Relaxed structures: Fm-3m PtSn2(111) on I41md NbP(001)

3 cells of PtSn2(111) on 5 of NbP(001), with [10-1] along [1-10]; the film is strained by +3.3% and −0.6% in the plane and −1.5% along its normal. The learned potential PET-MAD placed the film on the substrate, for up to three pairs of terminations. DFT then relaxed up to 6 Å on each side of the interface, with the rest of the substrate held and the rest of the film rigid, and the same atoms of each slab alone.

The interface (25 Nb, 25 P, 12 Pt and 24 Sn atoms), relaxed in r2SCAN+rVV10:
86
Lattice="3.3343 3.3343 0 -10.0029 6.6686 0 0 0 40.32" pbc="T T F"
P -1.667 1.659 6.584
P -5.001 4.993 6.584
P -1.667 4.993 6.584
P -8.335 8.327 6.584
P -5.001 8.327 6.584
Nb -3.331 3.326 7.467
Nb 0.003 3.326 7.467
Nb -6.665 6.66 7.467
Nb -3.331 6.66 7.467
Nb -6.665 9.994 7.467
P 0.002 1.66 9.403
P -6.667 4.994 9.403
P -3.333 4.994 9.403
P 0.002 4.994 9.403
P -6.667 8.328 9.403
Nb -1.666 3.328 10.369
Nb 1.668 3.328 10.369
Nb -8.335 6.662 10.369
Nb -5 6.662 10.369
Nb -1.666 6.662 10.369
P 0 0 12.259
P -3.334 3.334 12.259
P 0 3.334 12.259
P -6.669 6.669 12.259
P -3.334 6.669 12.259
Nb -1.667 1.667 13.202
Nb 1.667 1.667 13.202
Nb -5.002 5.002 13.202
Nb -1.667 5.002 13.202
Nb -5.001 8.336 13.202
P -4.991 3.345 15.106
P -1.671 3.328 15.102
P 1.662 3.322 15.098
P -8.33 6.663 15.104
P -4.985 6.676 15.105
Nb -0.008 1.651 16.049
Nb -0.011 4.991 16.045
Nb -6.655 5.013 16.059
Nb -3.308 5.011 16.059
Nb -6.665 8.331 16.062
P -1.705 1.591 17.9
P -4.916 5.027 17.953
P -1.654 5.021 17.994
P -8.353 8.273 17.979
P -4.994 8.342 17.986
Nb -0.072 3.267 18.821
Nb -3.288 6.769 18.799
Nb -6.704 9.946 18.843
Nb -3.271 3.322 18.907
Nb -6.615 6.622 18.866
Sn -1.824 1.269 20.679
Sn -3.872 5.299 21.033
Sn -8.178 6.561 21.155
Pt -6.351 4.586 21.82
Pt -1.915 3.568 21.88
Pt -7.28 9.149 21.978
Sn -1.083 6.028 22.709
Sn 0.17 1.92 22.842
Sn -5.54 7.203 22.807
Sn -1.864 3.568 24.635
Sn -6.256 4.639 24.597
Sn -7.319 9.199 24.688
Pt 0.063 1.754 25.608
Pt -1.077 6.148 25.569
Pt -5.512 7.267 25.579
Sn 0.803 4.305 26.475
Sn -3.643 5.416 26.475
Sn -8.089 6.527 26.475
Sn 0.038 1.735 28.349
Sn -1.073 6.181 28.349
Sn -5.519 7.292 28.349
Pt 0.791 4.317 29.248
Pt -3.655 5.428 29.248
Pt -8.1 6.54 29.248
Sn -1.796 3.568 30.125
Sn -6.242 4.68 30.125
Sn -7.353 9.126 30.125
Sn 0.755 4.343 32.071
Sn -3.69 5.455 32.071
Sn -8.136 6.566 32.071
Pt -1.818 3.58 32.82
Pt -6.264 4.692 32.82
Pt -7.375 9.138 32.82
Sn 0.033 1.722 33.898
Sn -1.079 6.168 33.898
Sn -5.524 7.279 33.898

The strained slab of Fm-3m PtSn2(111) alone (12 Pt and 24 Sn atoms), relaxed in r2SCAN+rVV10:
36
Lattice="3.3343 3.3343 0 -10.0029 6.6686 0 0 0 26.88" pbc="T T F"
Sn 0.798 4.283 6.984
Sn -3.648 5.394 6.984
Sn -8.094 6.506 6.984
Pt -1.785 3.533 8.046
Pt -6.231 4.645 8.046
Pt -7.342 9.091 8.046
Sn 0.086 1.662 8.77
Sn -1.026 6.108 8.77
Sn -5.472 7.219 8.77
Sn -1.796 3.543 10.718
Sn -6.241 4.654 10.718
Sn -7.353 9.1 10.718
Pt 0.06 1.684 11.584
Pt -1.052 6.129 11.584
Pt -5.498 7.241 11.584
Sn 0.812 4.264 12.5
Sn -3.634 5.375 12.5
Sn -8.08 6.487 12.5
Sn 0.047 1.695 14.375
Sn -1.064 6.14 14.375
Sn -5.51 7.252 14.375
Pt 0.8 4.276 15.273
Pt -3.646 5.387 15.273
Pt -8.091 6.499 15.273
Sn -1.787 3.528 16.151
Sn -6.233 4.639 16.151
Sn -7.345 9.085 16.151
Sn 0.764 4.303 18.097
Sn -3.681 5.414 18.097
Sn -8.127 6.526 18.097
Pt -1.809 3.54 18.845
Pt -6.255 4.651 18.845
Pt -7.367 9.097 18.845
Sn 0.042 1.681 19.924
Sn -1.07 6.127 19.924
Sn -5.516 7.238 19.924
